Relaxed structures from a DFT study of these cases:
- (cyclopentadienyl)tris(dimethylamido)hafnium adsorbed on a full inhibitor layer of benzenethiol (bound by PhSH + NH2* → C6H5S* + NH3; 3.4 per nm²) on amorphous Si3N4 with 4.3 NH2 and 4.3 NH per nm²
- the reaction [C6H5S]* + HfCp(NMe2)3 → NMe2* + [C6H5S]Hf(C5H5)(NMe2)2 (HfCp(NMe2)3 = (cyclopentadienyl)tris(dimethylamido)hafnium) at a full inhibitor layer of benzenethiol (bound by PhSH + NH2* → C6H5S* + NH3; 3.4 per nm²) on amorphous Si3N4 with 4.3 NH2 and 4.3 NH per nm²
- the reaction N-H* + HfCp(NMe2)3 → N-Hf(C5H5)(NMe2)2* + HNMe2 (HfCp(NMe2)3 = (cyclopentadienyl)tris(dimethylamido)hafnium) at a full inhibitor layer of benzenethiol (bound by PhSH + NH2* → C6H5S* + NH3; 3.4 per nm²) on amorphous Si3N4 with 4.3 NH2 and 4.3 NH per nm²
- (cyclopentadienyl)tris(dimethylamido)hafnium adsorbed on a full inhibitor layer of benzenethiol (bound by PhSH + NH2* → C6H5S* + NH3; 3.4 per nm²), less one molecule per cell, on amorphous Si3N4 with 4.3 NH2 and 4.3 NH per nm²
- the reaction N-H* + HfCp(NMe2)3 → N-Hf(C5H5)(NMe2)2* + HNMe2 (HfCp(NMe2)3 = (cyclopentadienyl)tris(dimethylamido)hafnium) at a full inhibitor layer of benzenethiol (bound by PhSH + NH2* → C6H5S* + NH3; 3.4 per nm²), less one molecule per cell, on amorphous Si3N4 with 4.3 NH2 and 4.3 NH per nm²
- the reaction [C6H5S]* + HfCp(NMe2)3 → NMe2* + [C6H5S]Hf(C5H5)(NMe2)2 (HfCp(NMe2)3 = (cyclopentadienyl)tris(dimethylamido)hafnium) at a full inhibitor layer of benzenethiol (bound by PhSH + NH2* → C6H5S* + NH3; 3.4 per nm²), less one molecule per cell, on amorphous Si3N4 with 4.3 NH2 and 4.3 NH per nm²

They can include metastable forms and reference structures, such as a clean host or a free molecule. Learned potentials proposed many of the starting structures, and made any amorphous part.

A slab (C29H60HfN46S3Si31), relaxed in r2SCAN+rVV10 with the first 39 atoms held:
170
Lattice="10.7284 0 0 0.5929 10.8538 0 0 0 30" pbc="T T F"
H 2.188 4.547 6
H 5.754 2.33 6.18
H 10.494 4.261 6.169
H 3.997 7.335 6.398
H 6.981 8.052 6.418
H 3.483 2.948 6.589
H 6.258 10.457 6.727
H 5.228 4.859 6.786
Si 1.007 4.577 6.898
H 1.956 8.568 7.009
H 10.335 1.802 7.178
N 3.734 6.919 7.282
Si 5.192 1.868 7.478
N 3.711 2.662 7.536
N 8.811 6.255 7.483
H 2.967 10.382 7.474
N 5.474 0.144 7.553
H 8.732 0.884 7.606
H 11.187 8.916 7.608
N 0.959 6.191 7.706
Si 7.428 7.49 7.714
N 8.138 0.096 7.828
Si 4.791 5.75 7.882
Si 2.231 7.385 7.867
N 10.335 8.554 8.019
N 1.193 3.546 8.275
Si 10.277 6.88 8.401
N 3.258 10.443 8.433
Si 10.619 2.415 8.501
N 6.178 6.616 8.522
Si 6.697 0.455 8.707
N 6.376 2.136 8.839
Si 2.889 3.427 8.774
Si 9.291 9.658 8.783
Si 8.696 4.95 8.914
N 7.897 8.588 8.904
N 9.094 3.269 8.985
N 3.942 4.813 9.137
N 2.371 7.853 9.543
N 0.543 1.138 9.546
Si 2.261 0.8 9.612
Si 3.48 9.262 9.632
Si 7.489 3.032 9.846
N 9.799 5.958 9.777
N 7.273 4.741 9.893
N 3.072 2.274 10.01
N 4.981 8.646 10.027
Si 6.64 8.92 10.036
Si 6.424 6.2 10.215
N 7.104 10.53 10.337
N 9.646 10.537 10.307
Si 3.932 5.088 10.829
N 3.415 10.563 10.8
Si 10.524 0.291 10.894
Si 1.972 7.071 11.105
N 7.039 7.591 11.092
N 5.009 6.289 11.232
N 2.317 5.345 11.316
Si 10.048 5.764 11.436
N 7.754 2.474 11.487
Si 8.429 10.337 11.498
Si 3.642 2.454 11.639
Si 4.703 7.942 11.629
N 0.962 9.711 11.616
N 4.643 3.797 11.656
N 11.106 7.085 11.693
N 10.536 4.129 11.799
N 3.038 7.997 12.144
N 4.737 1.253 12.185
N 10.482 1.393 12.24
Si 4.367 10.7 12.245
Si 9.433 2.794 12.301
N 8.964 8.861 12.346
Si 1.441 4.246 12.383
Si 10.645 8.582 12.407
Si 6.434 1.731 12.533
N 8.752 6.038 12.512
Si 7.93 7.506 12.525
N 2.219 2.708 12.619
H 4.901 4.101 12.592
N 5.279 9.277 12.611
Si 2.135 9.364 12.839
N 7.376 0.363 12.893
H 8.561 5.305 13.191
Si 1.258 1.373 13.26
N 2.95 10.82 13.307
H 5.434 9.16 13.61
H 7.781 10.61 13.68
N 9.069 3.291 13.886
N 0.87 8.766 13.865
S 1.048 5.164 14.322
S 6.077 2.827 14.412
H 8.293 2.963 14.443
H 9.745 3.844 14.4
S 6.799 7.439 14.374
H 0.995 7.967 14.476
H 3.286 6.976 14.671
N 0.812 1.562 14.891
H 10.64 1.979 15.08
H 3.45 1.951 15.249
H 9.301 8.676 15.218
C 5.527 1.425 15.373
C 2.451 5.138 15.413
C 3.342 6.213 15.44
H 0.915 0.725 15.45
C 8.057 6.945 15.532
H 7.512 0.655 15.67
C 4.176 1.267 15.666
C 9.166 7.757 15.777
C 6.46 0.525 15.899
H 7.024 5.136 16.059
H 1.861 3.293 16.325
C 7.886 5.764 16.256
C 2.542 4.135 16.378
C 3.765 0.231 16.499
C 4.289 6.296 16.455
H 4.97 7.139 16.477
H 2.711 0.123 16.729
C 10.111 7.37 16.719
C 6.633 10.336 16.714
H 8.718 2.261 16.795
H 10.985 7.993 16.879
C 5.284 10.193 17.024
H 7.36 9.636 17.113
H 9.547 10.443 17.099
C 8.82 5.404 17.223
C 9.507 1.741 17.321
C 3.501 4.222 17.38
C 4.363 5.312 17.433
C 9.939 6.198 17.449
C 9.633 0.341 17.475
H 4.958 9.387 17.672
H 8.67 4.495 17.798
C 10.6 2.352 17.988
H 10.794 3.413 18.04
H 3.573 3.431 18.119
H 6.476 3.411 18.116
C 0.068 0.088 18.24
H 5.099 5.389 18.226
H 10.676 5.91 18.191
H 6.528 1.661 18.39
C 0.666 1.33 18.553
H 1.023 9.972 18.55
C 6.509 2.632 18.896
H 1.561 1.469 19.14
H 8.002 8.721 19.228
H 9.746 9.008 19.164
H 5.558 2.69 19.451
Hf 9.108 1.367 19.742
N 7.64 2.782 19.788
C 8.862 9.127 19.787
H 7.533 4.898 19.902
N 8.652 10.509 20.16
H 6.561 10.261 20.399
H 0.748 3.289 20.574
C 7.559 4.007 20.551
H 8.989 8.487 20.675
C 7.44 10.621 20.958
H 6.663 0.804 21.246
H 6.644 4.033 21.165
H 8.418 4.096 21.218
N 10.135 1.905 21.42
C 0.508 2.834 21.537
H 1.419 2.346 21.92
H 7.51 10.017 21.876
H 0.265 3.65 22.235
H 8.958 0.653 22.635
C 9.786 1.361 22.719
H 10.635 0.831 23.177
H 9.484 2.158 23.417

A slab (C18H37N43S3Si31), relaxed in r2SCAN+rVV10 with the first 39 atoms held:
132
Lattice="10.7284 0 0 0.5929 10.8538 0 0 0 25" pbc="T T F"
H 2.188 4.547 6
H 5.754 2.33 6.18
H 10.494 4.261 6.169
H 3.997 7.335 6.398
H 6.981 8.052 6.418
H 3.483 2.948 6.589
H 6.258 10.457 6.727
H 5.228 4.859 6.786
Si 1.007 4.577 6.898
H 1.956 8.568 7.009
H 10.335 1.802 7.179
N 3.734 6.919 7.282
Si 5.192 1.868 7.478
N 3.711 2.662 7.536
N 8.811 6.255 7.483
H 2.967 10.382 7.474
N 5.474 0.144 7.553
H 8.732 0.884 7.606
H 11.187 8.916 7.608
N 0.959 6.191 7.706
Si 7.428 7.49 7.714
N 8.138 0.096 7.828
Si 4.791 5.75 7.882
Si 2.231 7.385 7.867
N 10.335 8.554 8.019
N 1.193 3.546 8.275
Si 10.277 6.88 8.401
N 3.258 10.443 8.433
Si 10.619 2.415 8.501
N 6.178 6.616 8.522
Si 6.697 0.455 8.707
N 6.376 2.136 8.839
Si 2.889 3.427 8.774
Si 9.291 9.658 8.783
Si 8.696 4.95 8.914
N 7.897 8.588 8.904
N 9.094 3.269 8.985
N 3.942 4.813 9.137
N 2.371 7.853 9.543
N 0.544 1.137 9.542
Si 2.261 0.8 9.611
Si 3.481 9.261 9.632
Si 7.491 3.032 9.844
N 9.798 5.959 9.778
N 7.273 4.742 9.891
N 3.068 2.275 10.012
N 4.981 8.644 10.027
Si 6.641 8.921 10.038
Si 6.425 6.201 10.216
N 7.104 10.533 10.34
N 9.643 10.54 10.306
Si 3.929 5.087 10.828
N 3.414 10.562 10.799
Si 10.523 0.288 10.887
Si 1.971 7.067 11.104
N 7.038 7.592 11.093
N 5.01 6.286 11.232
N 2.313 5.341 11.309
Si 10.046 5.764 11.438
N 7.755 2.479 11.485
Si 8.429 10.344 11.504
Si 3.634 2.451 11.644
Si 4.704 7.939 11.629
N 0.964 9.708 11.61
N 4.632 3.797 11.665
N 11.106 7.083 11.7
N 10.535 4.13 11.802
N 3.037 7.993 12.141
N 4.734 1.252 12.184
N 10.479 1.39 12.23
Si 4.368 10.697 12.241
Si 9.433 2.792 12.301
N 8.966 8.867 12.34
Si 1.441 4.245 12.385
Si 10.645 8.584 12.406
Si 6.431 1.741 12.53
N 8.744 6.041 12.509
Si 7.93 7.516 12.527
N 2.21 2.7 12.626
H 4.87 4.109 12.604
N 5.276 9.275 12.61
Si 2.136 9.359 12.833
N 7.372 0.374 12.899
H 8.572 5.328 13.21
Si 1.246 1.363 13.256
N 2.947 10.817 13.306
H 5.439 9.166 13.608
H 7.823 10.649 13.716
N 9.11 3.237 13.911
N 0.871 8.769 13.862
S 1.117 5.164 14.329
S 6.066 2.881 14.378
H 8.248 3.058 14.408
H 9.739 3.872 14.387
S 6.84 7.503 14.395
H 0.99 7.969 14.473
H 3.316 6.967 14.806
N 0.767 1.51 14.891
H 3.666 1.401 15.022
H 10.576 1.909 15.039
H 0.863 0.642 15.401
C 5.775 1.451 15.406
C 2.569 5.025 15.35
H 9.256 8.781 15.381
C 4.491 0.932 15.539
C 3.44 6.111 15.461
C 8.127 6.953 15.498
H 7.217 5.033 15.805
C 9.186 7.798 15.831
H 7.84 1.266 15.984
C 6.839 0.863 16.095
H 2.064 3.069 16.058
C 8.041 5.684 16.071
C 2.74 3.909 16.168
C 4.867 10.669 16.339
C 4.457 6.083 16.408
H 3.866 10.261 16.419
H 5.124 6.932 16.497
C 10.161 7.363 16.72
C 7.205 10.612 16.907
C 9.015 5.265 16.97
H 10.993 8.017 16.96
C 5.924 10.082 17.025
C 3.771 3.886 17.099
C 4.623 4.976 17.231
C 10.079 6.099 17.293
H 8.946 4.275 17.408
H 8.032 10.157 17.438
H 5.754 9.213 17.649
H 3.905 3.011 17.725
H 5.419 4.963 17.967
H 10.85 5.761 17.975

A slab (C29H60HfN46S3Si31), relaxed in r2SCAN+rVV10 with the first 39 atoms held:
170
Lattice="10.7284 0 0 0.5929 10.8538 0 0 0 30" pbc="T T F"
H 2.188 4.547 6
H 5.754 2.33 6.18
H 10.494 4.261 6.169
H 3.997 7.335 6.398
H 6.981 8.052 6.417
H 3.483 2.948 6.589
H 6.258 10.457 6.727
H 5.228 4.859 6.786
Si 1.007 4.577 6.898
H 1.956 8.568 7.009
H 10.335 1.802 7.178
N 3.734 6.919 7.282
Si 5.192 1.868 7.478
N 3.711 2.662 7.536
N 8.811 6.255 7.483
H 2.967 10.382 7.474
N 5.474 0.144 7.553
H 8.732 0.884 7.606
H 11.187 8.916 7.608
N 0.959 6.191 7.706
Si 7.428 7.49 7.714
N 8.138 0.096 7.828
Si 4.791 5.75 7.882
Si 2.231 7.385 7.867
N 10.335 8.554 8.019
N 1.193 3.546 8.275
Si 10.277 6.88 8.401
N 3.258 10.443 8.433
Si 10.619 2.415 8.501
N 6.178 6.616 8.522
Si 6.697 0.455 8.707
N 6.376 2.136 8.839
Si 2.889 3.427 8.774
Si 9.291 9.658 8.783
Si 8.696 4.95 8.914
N 7.897 8.588 8.904
N 9.094 3.269 8.985
N 3.942 4.813 9.137
N 2.371 7.853 9.543
Si 2.252 0.801 9.614
N 0.54 1.159 9.573
Si 3.478 9.262 9.635
Si 7.493 3.027 9.842
N 9.798 5.95 9.77
N 7.277 4.74 9.9
N 3.067 2.271 10.008
N 4.981 8.646 10.031
Si 6.642 8.919 10.044
Si 6.429 6.201 10.219
N 7.11 10.532 10.339
N 9.66 10.569 10.31
Si 3.943 5.076 10.822
N 3.4 10.561 10.802
Si 10.543 0.303 10.936
Si 1.981 7.057 11.095
N 7.03 7.594 11.111
N 5.016 6.276 11.238
N 2.334 5.332 11.318
Si 10.051 5.745 11.425
N 7.763 2.444 11.473
Si 8.442 10.349 11.493
Si 3.639 2.442 11.636
N 4.669 3.766 11.598
Si 4.699 7.931 11.627
N 0.976 9.698 11.595
N 11.11 7.066 11.653
N 10.551 4.102 11.767
N 3.035 7.981 12.138
N 4.723 1.231 12.187
Si 4.335 10.685 12.248
N 10.518 1.363 12.336
Si 9.465 2.758 12.287
Si 10.651 8.564 12.349
N 8.982 8.861 12.293
Si 1.452 4.227 12.36
Si 6.424 1.703 12.502
H 4.99 4.07 12.512
N 8.754 6.035 12.505
Si 7.955 7.518 12.532
N 2.243 2.709 12.641
N 5.254 9.265 12.621
Si 2.128 9.343 12.837
N 7.366 0.351 12.909
H 8.521 5.248 13.111
N 2.942 10.787 13.346
Si 1.315 1.407 13.458
H 5.271 9.095 13.623
H 7.758 10.575 13.676
N 9.041 3.351 13.823
N 0.848 8.7 13.814
H 3.923 4.631 14.121
S 6.079 3.016 14.24
H 8.26 2.957 14.323
S 1.005 5.168 14.282
H 9.828 3.52 14.438
S 6.898 7.709 14.429
H 0.994 7.877 14.387
H 4.92 0.262 14.504
C 3.72 5.304 14.942
H 9.122 5.707 14.875
N 1.004 1.752 15.092
H 1.115 2.764 15.195
C 2.414 5.704 15.199
H 9.812 1.369 15.445
C 5.162 0.666 15.473
C 5.612 1.977 15.593
H 5.756 5.388 15.58
H 9.491 10.187 15.597
H 7.511 0.429 15.711
H 0.837 9.416 15.716
C 4.744 5.711 15.786
C 8.884 6.23 15.785
C 7.929 7.239 15.799
H 3.263 10.41 15.918
H 8.041 2.882 16.116
C 8.419 0.101 16.207
C 2.153 6.541 16.286
N 9.36 1.219 16.356
H 1.141 6.87 16.488
H 5.313 9.694 16.481
C 1.333 9.63 16.648
C 5.665 10.712 16.597
H 9.657 3.242 16.726
C 8.832 2.527 16.771
C 2.634 10.161 16.756
H 3.21 2.132 16.936
C 5.848 2.498 16.868
H 10.33 5.141 16.911
C 4.481 6.516 16.888
H 6.137 3.536 16.98
H 3.204 3.887 17
C 9.561 5.901 16.953
C 7.664 7.903 17.003
H 6.943 8.704 17.02
C 3.181 6.939 17.129
H 8.751 10.517 17.165
Hf 0.646 1.182 17.385
H 5.288 6.81 17.549
C 2.933 2.986 17.561
C 5.419 0.344 17.85
H 8.477 2.503 17.794
N 1.529 2.942 17.899
C 0.797 9.485 17.941
C 5.771 1.68 17.983
H 2.952 7.581 17.971
C 2.887 10.383 18.141
H 1.359 5.011 18.237
C 9.281 6.538 18.153
C 8.322 7.544 18.17
H 10.533 9.133 18.181
H 3.557 2.96 18.468
H 3.779 10.802 18.577
H 8.299 0.708 18.718
C 1.164 4.055 18.74
H 5.987 10.548 18.717
C 1.753 9.947 18.862
H 6.001 2.091 18.959
H 10.837 3.994 19.01
H 9.816 6.267 19.056
H 8.094 8.071 19.091
N 10.225 1.458 19.171
C 8.984 0.835 19.553
H 1.753 4.07 19.672
H 1.629 10.003 19.933
H 9.727 10.687 20.006
H 1.277 1.966 20.199
H 8.452 1.434 20.313
C 0.243 1.684 20.396
H 0.265 0.783 21.035
H 10.516 2.48 21.008

A slab (C27H53HfN45S3Si31), relaxed in r2SCAN+rVV10 with the first 39 atoms held:
160
Lattice="10.7284 0 0 0.5929 10.8538 0 0 0 30" pbc="T T F"
H 2.188 4.547 6
H 5.754 2.33 6.18
H 10.494 4.261 6.169
H 3.997 7.335 6.398
H 6.981 8.052 6.417
H 3.483 2.948 6.589
H 6.258 10.457 6.727
H 5.228 4.859 6.786
Si 1.007 4.577 6.898
H 1.956 8.568 7.009
H 10.335 1.802 7.178
N 3.734 6.919 7.282
Si 5.192 1.868 7.478
N 3.711 2.662 7.536
N 8.811 6.255 7.483
H 2.967 10.382 7.474
N 5.474 0.144 7.553
H 8.732 0.884 7.606
H 11.187 8.916 7.608
N 0.959 6.191 7.706
Si 7.428 7.49 7.714
N 8.138 0.096 7.828
Si 4.791 5.75 7.882
Si 2.231 7.385 7.867
N 10.335 8.554 8.019
N 1.193 3.546 8.275
Si 10.277 6.88 8.401
N 3.258 10.443 8.433
Si 10.619 2.415 8.501
N 6.178 6.616 8.522
Si 6.697 0.455 8.707
N 6.376 2.136 8.839
Si 2.889 3.427 8.774
Si 9.291 9.658 8.783
Si 8.696 4.95 8.914
N 7.897 8.588 8.904
N 9.094 3.269 8.985
N 3.942 4.813 9.137
N 2.371 7.853 9.543
Si 2.254 0.8 9.609
N 0.54 1.147 9.562
Si 3.482 9.261 9.632
Si 7.496 3.029 9.842
N 9.798 5.953 9.778
N 7.275 4.739 9.896
N 3.071 2.267 10
N 4.984 8.647 10.03
Si 6.646 8.918 10.045
Si 6.429 6.2 10.219
N 7.111 10.532 10.346
N 9.655 10.549 10.315
Si 3.934 5.09 10.821
N 3.402 10.562 10.798
Si 10.542 0.284 10.918
Si 1.969 7.071 11.103
N 7.044 7.589 11.102
N 5.012 6.285 11.235
N 2.322 5.344 11.324
Si 10.037 5.753 11.439
N 7.77 2.451 11.471
Si 8.439 10.345 11.508
Si 3.649 2.453 11.621
N 4.666 3.783 11.596
Si 4.696 7.937 11.628
N 0.97 9.688 11.609
N 11.101 7.071 11.685
N 10.526 4.109 11.799
N 3.035 7.988 12.144
N 4.732 1.244 12.18
Si 4.351 10.694 12.235
N 10.527 1.359 12.299
Si 9.454 2.751 12.308
N 8.971 8.865 12.336
Si 1.438 4.242 12.367
Si 10.645 8.568 12.398
Si 6.433 1.729 12.507
H 4.969 4.08 12.519
N 8.74 6.032 12.521
Si 7.938 7.513 12.541
N 2.242 2.725 12.607
N 5.265 9.274 12.61
Si 2.133 9.351 12.843
N 7.377 0.373 12.914
H 8.595 5.302 13.213
Si 1.315 1.402 13.348
N 2.952 10.802 13.323
H 5.313 9.116 13.613
H 7.824 10.632 13.719
N 9.057 3.235 13.894
N 0.865 8.738 13.853
S 6.09 3.069 14.214
H 3.857 4.703 14.2
S 0.917 5.14 14.303
H 8.466 2.631 14.447
H 9.87 3.478 14.449
S 6.814 7.609 14.396
H 5.089 0.261 14.506
H 1.011 7.946 14.468
N 1.016 1.794 14.971
H 1.097 2.816 15.049
H 8.001 4.971 15.06
C 3.6 5.304 15.062
C 2.272 5.62 15.323
H 9.297 0.517 15.38
C 5.302 0.689 15.473
C 5.679 2.029 15.579
H 5.621 5.481 15.716
C 7.846 7.019 15.719
C 8.228 5.685 15.84
H 7.783 1.233 15.915
C 4.592 5.736 15.93
H 3.095 9.83 15.898
H 11.225 9.221 16.116
C 8.691 0.743 16.266
C 1.947 6.364 16.462
H 5.568 9.696 16.498
C 5.838 10.741 16.603
H 0.909 6.601 16.67
H 7.792 8.94 16.671
H 8.989 10.638 16.717
C 5.889 2.578 16.848
C 8.108 7.91 16.761
C 2.487 9.958 16.782
H 6.175 3.619 16.944
C 1.116 9.623 16.901
Hf 0.711 1.3 16.97
C 8.888 5.249 16.984
H 3.222 2.293 17.075
H 9.196 4.208 17.05
C 4.28 6.488 17.056
N 9.448 1.555 17.198
C 2.949 6.796 17.32
H 3.203 3.98 17.562
H 5.068 6.825 17.72
C 2.859 2.979 17.85
C 5.525 0.418 17.856
C 8.737 7.462 17.915
C 5.8 1.774 17.973
N 1.416 2.917 17.962
C 9.132 6.135 18.029
C 2.901 10.519 18.015
H 3.288 0.04 18.248
H 2.682 7.388 18.188
C 0.689 9.987 18.195
C 8.899 1.671 18.529
H 8.247 2.546 18.647
H 10.414 9.888 18.577
H 1.211 4.856 18.74
H 8.913 8.153 18.731
H 6.095 10.639 18.735
H 8.31 0.785 18.808
H 3.358 2.703 18.792
H 5.976 2.21 18.949
H 9.625 5.796 18.931
C 1.787 10.547 18.884
C 0.925 3.82 18.969
H 10.567 3.775 19.031
H 9.704 1.771 19.267
H 1.19 0.083 19.892
H 1.334 3.583 19.966
